Relaxed structures: P63/mmc Nb2AlC(0001) on P6322 CaTa4O11(10-12)

12 cells of Nb2AlC(0001) on 1 of CaTa4O11(10-12), with [11-20] along [1-210]; the film is strained by +1.4% and +0.1% in the plane and −0.6% along its normal. The learned potential PET-MAD placed the film on the substrate, for up to three pairs of terminations. DFT then relaxed up to 6 Å on each side of the interface, with the rest of the substrate held and the rest of the film rigid, and the same atoms of each slab alone.

The interface (24 Al, 24 C, 10 Ca, 48 Nb, 110 O and 40 Ta atoms), relaxed in r2SCAN+rVV10:
256
Lattice="6.2024 0 0 0 16.3126 0 0 0 46.08" pbc="T T F"
O 3.516 1.743 6.682
O 2.388 9.675 6.833
O 5.702 9.677 6.817
O 0.894 11.97 6.829
O 0.604 1.576 6.905
O 1.583 6.738 7.107
O 2.381 3.977 7.167
O 1.928 14.846 7.234
Ta 4.06 9.016 7.341
Ta 5.046 0.982 7.362
O 4.284 7.166 7.503
O 4.721 15.504 7.644
Ta 2.886 5.687 7.765
Ca 6.179 13.731 7.796
Ta 0.974 10.565 7.9
Ta 2.033 2.237 8.036
O 4.725 4.848 8.466
O 3.994 13.25 8.732
Ta 2.896 14.903 8.734
O 2.449 0.59 8.977
O 5.035 1.662 9.006
Ca 0.071 6.828 8.953
O 4.057 9.754 8.959
O 0.775 3.159 9.244
O 6.005 11.686 9.202
O 2.207 11.355 9.288
O 2.138 5.796 9.465
O 0.515 9.088 9.611
O 1.393 14.003 9.585
O 3.098 3.086 9.672
Ta 5.05 3.528 9.798
Ta 4.119 11.598 9.825
O 0.016 4.862 10.687
Ta 1.06 12.549 10.847
O 3.631 15.093 10.799
Ta 1.983 4.362 10.87
O 5.597 7.312 11.224
O 4.656 10.334 11.23
O 5.41 12.976 11.241
O 3.882 4.76 11.268
O 3.064 12.353 11.283
O 5.121 2.338 11.388
Ta 0.02 9.185 11.509
Ca 3.156 0.916 11.583
O 1 10.888 11.811
O 1.594 2.924 12.031
O 1.565 5.7 12.293
Ta 5.332 5.7 12.293
O 1.536 13.857 12.293
Ta 3.971 13.857 12.293
O 1.594 8.476 12.556
O 1 0.513 12.776
Ta 0 2.212 12.967
Ca 3.101 10.368 12.967
O 5.609 4.066 13.335
O 3.869 6.576 13.294
O 5.202 9.153 13.329
O 5.434 14.733 13.294
O 3.101 15.358 13.359
O 4.609 1.19 13.549
Ta 1.986 6.973 13.747
Ta 1.115 15.129 13.747
O 3.694 12.607 13.776
O 0 6.558 13.923
O 3.101 8.381 14.706
O 0.593 2.331 14.853
Ta 5.087 7.965 14.882
Ta 4.217 16.122 14.882
O 1.508 13.749 15.08
O 2.333 0.206 15.335
O 2.101 5.785 15.3
O 0.768 8.362 15.335
O 2.508 10.873 15.294
O 0 15.893 15.27
Ca 0 4.57 15.662
Ta 3.101 12.726 15.662
O 4.102 14.425 15.853
O 4.695 6.462 16.073
Ta 0.87 1.081 16.336
O 4.637 1.081 16.336
Ta 2.231 9.238 16.336
O 4.667 9.238 16.336
O 4.695 12.014 16.598
O 4.102 4.05 16.818
Ta 3.101 5.749 17.009
Ca 0 13.906 17.009
O 2.333 1.957 17.337
O 0.768 10.114 17.337
O 0 2.583 17.401
O 2.508 7.603 17.377
O 2.101 12.691 17.371
O 1.508 4.727 17.591
Ta 4.217 2.354 17.79
Ta 5.087 10.51 17.79
O 0.593 16.145 17.818
O 3.101 10.095 17.965
O 0 11.918 18.749
Ta 1.115 3.347 18.924
O 3.694 5.868 18.895
Ta 1.986 11.503 18.924
O 4.609 0.973 19.122
O 3.101 3.118 19.312
O 5.202 9.322 19.342
O 5.609 14.41 19.336
O 5.434 3.743 19.377
O 3.869 11.899 19.377
Ca 3.101 8.107 19.704
Ta 0 16.264 19.704
O 1 1.65 19.895
O 1.594 9.999 20.115
O 1.536 4.619 20.378
Ta 3.971 4.619 20.378
O 1.565 12.775 20.378
Ta 5.332 12.775 20.378
O 1.594 15.551 20.64
O 1 7.623 20.841
Ca 3.111 1.179 21.052
Ta 6.2 9.319 21.081
O 5.436 5.533 21.337
O 3.088 6.153 21.399
O 5.596 11.153 21.437
O 3.878 13.666 21.385
O 5.198 16.224 21.409
O 4.604 8.318 21.638
Ta 1.109 5.939 21.775
Ta 1.987 14.068 21.841
O 3.712 3.401 21.862
O 0.015 13.585 22.023
O 3.105 15.475 22.781
Ta 4.184 6.902 22.922
Ta 5.104 14.982 22.929
O 0.535 9.432 23.017
O 1.549 4.527 23.112
O 0.023 6.661 23.297
O 2.47 1.709 23.434
O 2.361 7.39 23.401
O 2.082 12.857 23.398
O 0.795 15.42 23.415
Ca 0.023 11.746 23.744
Ta 3.083 3.578 23.813
O 4.108 5.241 23.905
O 4.592 13.512 24.127
Ta 2.356 0.066 24.435
O 4.621 16.179 24.404
O 4.922 2.909 24.501
O 4.741 7.998 24.468
Ta 0.79 8.13 24.513
Ca 0.065 4.765 24.834
Ta 2.953 12.95 25.184
Ta 5.242 1.361 25.515
O 4.137 11.419 25.542
O 0.839 0.648 25.562
O 2.362 3.713 25.577
O 2.307 8.909 25.558
Ta 4.135 9.487 25.605
O 2.44 14.75 25.64
O 1.274 11.995 25.673
O 0.867 6.666 25.786
O 6.138 9.472 25.784
O 3.287 1.03 25.948
Nb 2.412 3.596 27.633
Nb 0.998 11.807 27.659
Nb 0.818 0.846 27.815
Nb 0.867 6.303 27.764
Nb 2.535 8.994 27.829
Nb 4.08 11.773 27.763
Nb 2.521 14.465 27.809
Nb 3.97 0.88 27.907
Nb 5.512 3.583 27.917
Nb 4.058 6.32 27.872
Nb 5.595 9.043 27.863
Nb 5.517 14.492 27.862
C 0.906 2.668 29
C 2.453 5.385 28.957
C 0.944 8.089 29.006
C 2.499 10.841 28.955
C 5.626 10.857 28.986
C 0.929 13.561 28.963
C 2.398 16.267 29.03
C 3.953 2.681 29.052
C 5.552 5.428 29.071
C 4.034 8.13 29.068
C 4.03 13.564 29.059
C 5.558 16.281 29.09
Nb 0.921 4.497 30.246
Nb 0.947 9.95 30.242
Nb 2.475 12.641 30.232
Nb 5.592 12.642 30.247
Nb 2.425 1.785 30.268
Nb 5.556 1.779 30.302
Nb 3.983 4.491 30.262
Nb 2.465 7.206 30.26
Nb 5.577 7.212 30.285
Nb 4.035 9.954 30.262
Nb 0.912 15.344 30.281
Nb 3.997 15.369 30.295
Al 0.914 0.856 32.497
Al 4.015 0.856 32.497
Al 2.465 3.575 32.497
Al 5.566 3.575 32.497
Al 0.914 6.294 32.497
Al 4.015 6.294 32.497
Al 2.465 9.012 32.497
Al 5.566 9.012 32.497
Al 0.914 11.731 32.497
Al 4.015 11.731 32.497
Al 2.465 14.45 32.497
Al 5.566 14.45 32.497
Nb 2.464 1.766 34.718
Nb 5.566 1.766 34.718
Nb 0.914 4.485 34.718
Nb 4.015 4.485 34.718
Nb 2.464 7.203 34.718
Nb 5.566 7.203 34.718
Nb 0.914 9.922 34.718
Nb 4.015 9.922 34.718
Nb 2.464 12.641 34.718
Nb 5.566 12.641 34.718
Nb 0.914 15.36 34.718
Nb 4.015 15.36 34.718
C 0.913 2.675 35.96
C 4.014 2.675 35.96
C 2.463 5.393 35.96
C 5.565 5.393 35.96
C 0.913 8.112 35.96
C 4.014 8.112 35.96
C 2.463 10.831 35.96
C 5.565 10.831 35.96
C 0.913 13.55 35.96
C 4.014 13.55 35.96
C 2.463 16.268 35.96
C 5.565 16.268 35.96
Nb 0.913 0.862 37.187
Nb 4.014 0.862 37.187
Nb 2.463 3.58 37.187
Nb 5.564 3.58 37.187
Nb 0.913 6.299 37.187
Nb 4.014 6.299 37.187
Nb 2.463 9.018 37.187
Nb 5.564 9.018 37.187
Nb 0.913 11.737 37.187
Nb 4.014 11.737 37.187
Nb 2.463 14.455 37.187
Nb 5.564 14.455 37.187
Al 2.47 1.773 39.388
Al 5.571 1.773 39.388
Al 0.919 4.491 39.388
Al 4.021 4.491 39.388
Al 2.47 7.21 39.388
Al 5.571 7.21 39.388
Al 0.919 9.929 39.388
Al 4.021 9.929 39.388
Al 2.47 12.648 39.388
Al 5.571 12.648 39.388
Al 0.919 15.367 39.388
Al 4.021 15.367 39.388

The strained slab of P63/mmc Nb2AlC(0001) alone (24 Al, 24 C and 48 Nb atoms), relaxed in r2SCAN+rVV10:
96
Lattice="6.2024 0 0 0 16.3126 0 0 0 25.6" pbc="T T F"
Nb 0.931 0.882 7.006
Nb 4.033 0.882 7.006
Nb 2.482 3.601 7.006
Nb 5.583 3.601 7.006
Nb 0.931 6.32 7.006
Nb 4.033 6.32 7.006
Nb 2.482 9.039 7.006
Nb 5.583 9.039 7.006
Nb 0.931 11.757 7.006
Nb 4.033 11.757 7.006
Nb 2.482 14.476 7.006
Nb 5.583 14.476 7.006
C 0.931 2.693 8.169
C 4.033 2.693 8.169
C 2.482 5.412 8.169
C 5.583 5.412 8.169
C 0.931 8.13 8.169
C 4.033 8.13 8.169
C 2.482 10.849 8.169
C 5.583 10.849 8.169
C 0.931 13.568 8.169
C 4.033 13.568 8.169
C 2.482 16.287 8.169
C 5.583 16.287 8.169
Nb 2.482 1.786 9.427
Nb 5.583 1.786 9.427
Nb 0.931 4.505 9.427
Nb 4.033 4.505 9.427
Nb 2.482 7.224 9.427
Nb 5.583 7.224 9.427
Nb 0.931 9.943 9.427
Nb 4.033 9.943 9.427
Nb 2.482 12.662 9.427
Nb 5.583 12.662 9.427
Nb 0.931 15.38 9.427
Nb 4.033 15.38 9.427
Al 0.932 0.869 11.667
Al 4.033 0.869 11.667
Al 2.483 3.588 11.667
Al 5.584 3.588 11.667
Al 0.932 6.307 11.667
Al 4.033 6.307 11.667
Al 2.483 9.025 11.667
Al 5.584 9.025 11.667
Al 0.932 11.744 11.667
Al 4.033 11.744 11.667
Al 2.483 14.463 11.667
Al 5.584 14.463 11.667
Nb 2.482 1.779 13.887
Nb 5.584 1.779 13.887
Nb 0.932 4.498 13.887
Nb 4.033 4.498 13.887
Nb 2.482 7.216 13.887
Nb 5.584 7.216 13.887
Nb 0.932 9.935 13.887
Nb 4.033 9.935 13.887
Nb 2.482 12.654 13.887
Nb 5.584 12.654 13.887
Nb 0.932 15.373 13.887
Nb 4.033 15.373 13.887
C 0.931 2.688 15.129
C 4.032 2.688 15.129
C 2.481 5.406 15.129
C 5.583 5.406 15.129
C 0.931 8.125 15.129
C 4.032 8.125 15.129
C 2.481 10.844 15.129
C 5.583 10.844 15.129
C 0.931 13.563 15.129
C 4.032 13.563 15.129
C 2.481 16.281 15.129
C 5.583 16.281 15.129
Nb 0.931 0.875 16.356
Nb 4.032 0.875 16.356
Nb 2.481 3.593 16.356
Nb 5.582 3.593 16.356
Nb 0.931 6.312 16.356
Nb 4.032 6.312 16.356
Nb 2.481 9.031 16.356
Nb 5.582 9.031 16.356
Nb 0.931 11.75 16.356
Nb 4.032 11.75 16.356
Nb 2.481 14.469 16.356
Nb 5.582 14.469 16.356
Al 2.488 1.786 18.557
Al 5.589 1.786 18.557
Al 0.937 4.505 18.557
Al 4.039 4.505 18.557
Al 2.488 7.223 18.557
Al 5.589 7.223 18.557
Al 0.937 9.942 18.557
Al 4.039 9.942 18.557
Al 2.488 12.661 18.557
Al 5.589 12.661 18.557
Al 0.937 15.38 18.557
Al 4.039 15.38 18.557

The interface (24 Al, 24 C, 10 Ca, 48 Nb, 110 O and 40 Ta atoms), relaxed in r2SCAN+rVV10:
256
Lattice="6.2024 0 0 0 16.3126 0 0 0 46.08" pbc="T T F"
O 3.516 1.743 6.865
O 2.388 9.675 7.016
O 5.702 9.677 6.999
O 0.894 11.97 7.011
O 0.604 1.576 7.087
O 2.381 3.977 7.35
O 1.583 6.738 7.29
O 1.928 14.846 7.417
Ta 5.046 0.982 7.545
Ta 4.06 9.016 7.523
O 4.284 7.166 7.686
O 4.721 15.504 7.826
Ta 2.886 5.687 7.947
Ca 6.179 13.731 7.978
Ta 0.974 10.565 8.083
Ta 2.033 2.237 8.218
O 4.725 4.848 8.649
O 3.994 13.25 8.914
Ta 2.896 14.903 8.916
Ca 0.071 6.828 9.135
O 4.057 9.754 9.141
O 2.449 0.59 9.16
O 5.035 1.662 9.189
O 0.775 3.159 9.426
O 6.005 11.686 9.384
O 2.207 11.355 9.47
O 2.138 5.796 9.648
O 0.515 9.088 9.793
O 1.393 14.003 9.767
O 3.098 3.086 9.854
Ta 5.05 3.528 9.981
Ta 4.119 11.598 10.007
O 0.016 4.862 10.869
Ta 1.06 12.549 11.029
O 3.631 15.093 10.981
Ta 1.983 4.362 11.053
O 5.597 7.312 11.406
O 4.656 10.334 11.412
O 5.41 12.976 11.424
O 3.882 4.76 11.45
O 3.064 12.353 11.465
O 5.121 2.338 11.57
Ta 0.02 9.185 11.692
Ca 3.156 0.916 11.766
O 1 10.888 11.993
O 1.594 2.924 12.213
O 1.565 5.7 12.476
Ta 5.332 5.7 12.476
O 1.536 13.857 12.476
Ta 3.971 13.857 12.476
O 1.594 8.476 12.738
O 1 0.513 12.958
Ta 0 2.212 13.149
Ca 3.101 10.368 13.149
O 5.609 4.066 13.517
O 3.869 6.576 13.477
O 5.202 9.153 13.511
O 5.434 14.733 13.477
O 3.101 15.358 13.541
O 4.609 1.19 13.732
Ta 1.986 6.973 13.93
Ta 1.115 15.129 13.93
O 3.694 12.607 13.958
O 0 6.558 14.105
O 3.101 8.381 14.889
O 0.593 2.331 15.036
Ta 5.087 7.965 15.064
Ta 4.217 16.122 15.064
O 1.508 13.749 15.262
O 2.333 0.206 15.517
O 2.101 5.785 15.482
O 0.768 8.362 15.517
O 2.508 10.873 15.476
O 0 15.893 15.452
Ca 0 4.57 15.844
Ta 3.101 12.726 15.844
O 4.102 14.425 16.035
O 4.695 6.462 16.256
Ta 0.87 1.081 16.518
O 4.637 1.081 16.518
Ta 2.231 9.238 16.518
O 4.667 9.238 16.518
O 4.695 12.014 16.78
O 4.102 4.05 17.001
Ta 3.101 5.749 17.192
Ca 0 13.906 17.192
O 2.333 1.957 17.519
O 0.768 10.114 17.519
O 0 2.583 17.584
O 2.508 7.603 17.56
O 2.101 12.691 17.553
O 1.508 4.727 17.774
Ta 4.217 2.354 17.972
Ta 5.087 10.51 17.972
O 0.593 16.145 18
O 3.101 10.095 18.147
O 0 11.918 18.931
Ta 1.115 3.347 19.106
O 3.694 5.868 19.078
Ta 1.986 11.503 19.106
O 4.609 0.973 19.304
O 3.101 3.118 19.494
O 5.202 9.322 19.525
O 5.609 14.41 19.518
O 5.434 3.743 19.559
O 3.869 11.899 19.559
Ca 3.101 8.107 19.886
Ta 0 16.264 19.886
O 1 1.65 20.077
O 1.594 9.999 20.298
O 1.536 4.619 20.56
Ta 3.971 4.619 20.56
O 1.565 12.775 20.56
Ta 5.332 12.775 20.56
O 1.594 15.551 20.822
O 1.003 7.624 21.056
Ca 3.093 1.151 21.247
Ta 6.191 9.323 21.264
O 5.442 5.486 21.52
O 3.076 6.16 21.614
O 5.64 11.162 21.607
O 3.884 13.64 21.556
O 5.189 16.226 21.596
O 4.608 8.295 21.812
Ta 1.077 5.918 21.945
O 3.626 3.402 22.026
Ta 2.029 14.033 22.002
O 0.026 13.654 22.189
O 3.106 15.464 22.998
Ta 4.122 6.935 23.148
O 0.545 9.455 23.225
Ta 5.148 15.044 23.157
O 1.521 4.546 23.311
O 6.186 6.699 23.492
O 2.062 12.958 23.574
O 2.431 1.693 23.713
O 2.341 7.441 23.687
O 0.761 15.553 23.725
Ca 0.072 11.804 23.864
Ta 3.05 3.553 23.977
O 4.076 5.26 24.099
O 3.836 11.037 24.286
O 4.96 2.829 24.357
O 4.695 13.555 24.356
O 4.714 8.186 24.566
O 4.595 16.298 24.566
Ta 0.721 8.15 24.697
Ta 2.398 16.298 24.671
Ca 6.191 4.77 24.976
Ta 3.145 12.685 25.291
Ta 4.03 9.734 25.609
Ta 5.281 1.528 25.656
O 2.375 3.66 25.767
O 2.499 14.691 25.826
O 0.862 0.778 25.917
O 2.275 8.966 25.887
O 1.387 11.944 25.891
O 0.712 6.723 26.012
O 5.969 9.449 26.075
O 3.435 1.048 26.219
Al 2.394 3.614 27.592
Al 5.458 3.51 27.697
Al 1.062 11.705 27.654
Al 4.152 11.845 27.695
Al 2.652 14.355 27.661
Al 0.883 0.722 27.792
Al 0.837 6.279 27.752
Al 4.021 6.31 27.787
Al 2.421 8.824 27.78
Al 5.678 8.982 27.832
Al 5.463 14.315 27.779
Al 3.795 0.733 27.932
Nb 2.39 1.738 29.901
Nb 5.506 1.703 29.902
Nb 0.855 4.445 29.864
Nb 3.972 4.432 29.896
Nb 2.439 7.148 29.927
Nb 5.544 7.168 29.937
Nb 0.935 9.885 29.88
Nb 4.011 9.881 29.886
Nb 2.501 12.588 29.908
Nb 5.587 12.564 29.921
Nb 0.905 15.275 29.875
Nb 3.993 15.282 29.944
C 0.856 2.627 31.137
C 3.967 2.615 31.139
C 2.424 5.333 31.138
C 5.526 5.336 31.141
C 2.472 10.777 31.147
C 5.567 10.759 31.147
C 0.923 13.489 31.142
C 2.428 16.214 31.145
C 5.553 16.197 31.142
C 0.901 8.074 31.155
C 3.993 8.07 31.153
C 4.027 13.478 31.172
Nb 0.881 0.8 32.381
Nb 3.987 0.804 32.383
Nb 2.422 3.527 32.373
Nb 5.523 3.525 32.376
Nb 0.883 6.238 32.387
Nb 3.986 6.243 32.39
Nb 2.454 8.963 32.39
Nb 5.553 8.965 32.391
Nb 0.917 11.676 32.381
Nb 4.017 11.668 32.393
Nb 2.455 14.396 32.393
Nb 5.565 14.394 32.393
Al 2.444 1.723 34.602
Al 5.545 1.723 34.602
Al 0.893 4.441 34.602
Al 3.994 4.441 34.602
Al 2.444 7.16 34.602
Al 5.545 7.16 34.602
Al 0.893 9.879 34.602
Al 3.994 9.879 34.602
Al 2.444 12.598 34.602
Al 5.545 12.598 34.602
Al 0.893 15.317 34.602
Al 3.994 15.317 34.602
Nb 0.898 0.811 36.829
Nb 3.999 0.811 36.829
Nb 2.449 3.53 36.829
Nb 5.55 3.53 36.829
Nb 0.898 6.248 36.829
Nb 3.999 6.248 36.829
Nb 2.449 8.967 36.829
Nb 5.55 8.967 36.829
Nb 0.898 11.686 36.829
Nb 3.999 11.686 36.829
Nb 2.449 14.405 36.829
Nb 5.55 14.405 36.829
C 0.896 2.619 38.059
C 3.998 2.619 38.059
C 2.447 5.337 38.059
C 5.548 5.337 38.059
C 0.896 8.056 38.059
C 3.998 8.056 38.059
C 2.447 10.775 38.059
C 5.548 10.775 38.059
C 0.896 13.494 38.059
C 3.998 13.494 38.059
C 2.447 16.212 38.059
C 5.548 16.212 38.059
Nb 2.447 1.711 39.225
Nb 5.548 1.711 39.225
Nb 0.896 4.429 39.225
Nb 3.998 4.429 39.225
Nb 2.447 7.148 39.225
Nb 5.548 7.148 39.225
Nb 0.896 9.867 39.225
Nb 3.998 9.867 39.225
Nb 2.447 12.586 39.225
Nb 5.548 12.586 39.225
Nb 0.896 15.304 39.225
Nb 3.998 15.304 39.225

The strained slab of P63/mmc Nb2AlC(0001) alone (24 Al, 24 C and 48 Nb atoms), relaxed in r2SCAN+rVV10:
96
Lattice="6.2024 0 0 0 16.3126 0 0 0 25.6" pbc="T T F"
Al 0.892 0.952 7.042
Al 3.994 0.952 7.042
Al 2.443 3.671 7.042
Al 5.544 3.671 7.042
Al 0.892 6.39 7.042
Al 3.994 6.39 7.042
Al 2.443 9.108 7.042
Al 5.544 9.108 7.042
Al 0.892 11.827 7.042
Al 3.994 11.827 7.042
Al 2.443 14.546 7.042
Al 5.544 14.546 7.042
Nb 2.442 1.861 9.24
Nb 5.543 1.861 9.24
Nb 0.891 4.58 9.24
Nb 3.992 4.58 9.24
Nb 2.442 7.299 9.24
Nb 5.543 7.299 9.24
Nb 0.891 10.018 9.24
Nb 3.992 10.018 9.24
Nb 2.442 12.736 9.24
Nb 5.543 12.736 9.24
Nb 0.891 15.455 9.24
Nb 3.992 15.455 9.24
C 2.442 0.051 10.481
C 5.543 0.051 10.481
C 0.891 2.77 10.481
C 3.992 2.77 10.481
C 2.442 5.489 10.481
C 5.543 5.489 10.481
C 0.891 8.207 10.481
C 3.992 8.207 10.481
C 2.442 10.926 10.481
C 5.543 10.926 10.481
C 0.891 13.645 10.481
C 3.992 13.645 10.481
Nb 0.891 0.957 11.717
Nb 3.992 0.957 11.717
Nb 2.441 3.676 11.717
Nb 5.542 3.676 11.717
Nb 0.891 6.395 11.717
Nb 3.992 6.395 11.717
Nb 2.441 9.113 11.717
Nb 5.542 9.113 11.717
Nb 0.891 11.832 11.717
Nb 3.992 11.832 11.717
Nb 2.441 14.551 11.717
Nb 5.542 14.551 11.717
Al 2.437 1.87 13.934
Al 5.539 1.87 13.934
Al 0.887 4.588 13.934
Al 3.988 4.588 13.934
Al 2.437 7.307 13.934
Al 5.539 7.307 13.934
Al 0.887 10.026 13.934
Al 3.988 10.026 13.934
Al 2.437 12.745 13.934
Al 5.539 12.745 13.934
Al 0.887 15.463 13.934
Al 3.988 15.463 13.934
Nb 0.891 0.958 16.161
Nb 3.993 0.958 16.161
Nb 2.442 3.676 16.161
Nb 5.543 3.676 16.161
Nb 0.891 6.395 16.161
Nb 3.993 6.395 16.161
Nb 2.442 9.114 16.161
Nb 5.543 9.114 16.161
Nb 0.891 11.833 16.161
Nb 3.993 11.833 16.161
Nb 2.442 14.552 16.161
Nb 5.543 14.552 16.161
C 2.441 0.047 17.391
C 5.542 0.047 17.391
C 0.89 2.765 17.391
C 3.991 2.765 17.391
C 2.441 5.484 17.391
C 5.542 5.484 17.391
C 0.89 8.203 17.391
C 3.991 8.203 17.391
C 2.441 10.922 17.391
C 5.542 10.922 17.391
C 0.89 13.64 17.391
C 3.991 13.64 17.391
Nb 2.441 1.858 18.557
Nb 5.542 1.858 18.557
Nb 0.89 4.576 18.557
Nb 3.991 4.576 18.557
Nb 2.441 7.295 18.557
Nb 5.542 7.295 18.557
Nb 0.89 10.014 18.557
Nb 3.991 10.014 18.557
Nb 2.441 12.733 18.557
Nb 5.542 12.733 18.557
Nb 0.89 15.451 18.557
Nb 3.991 15.451 18.557
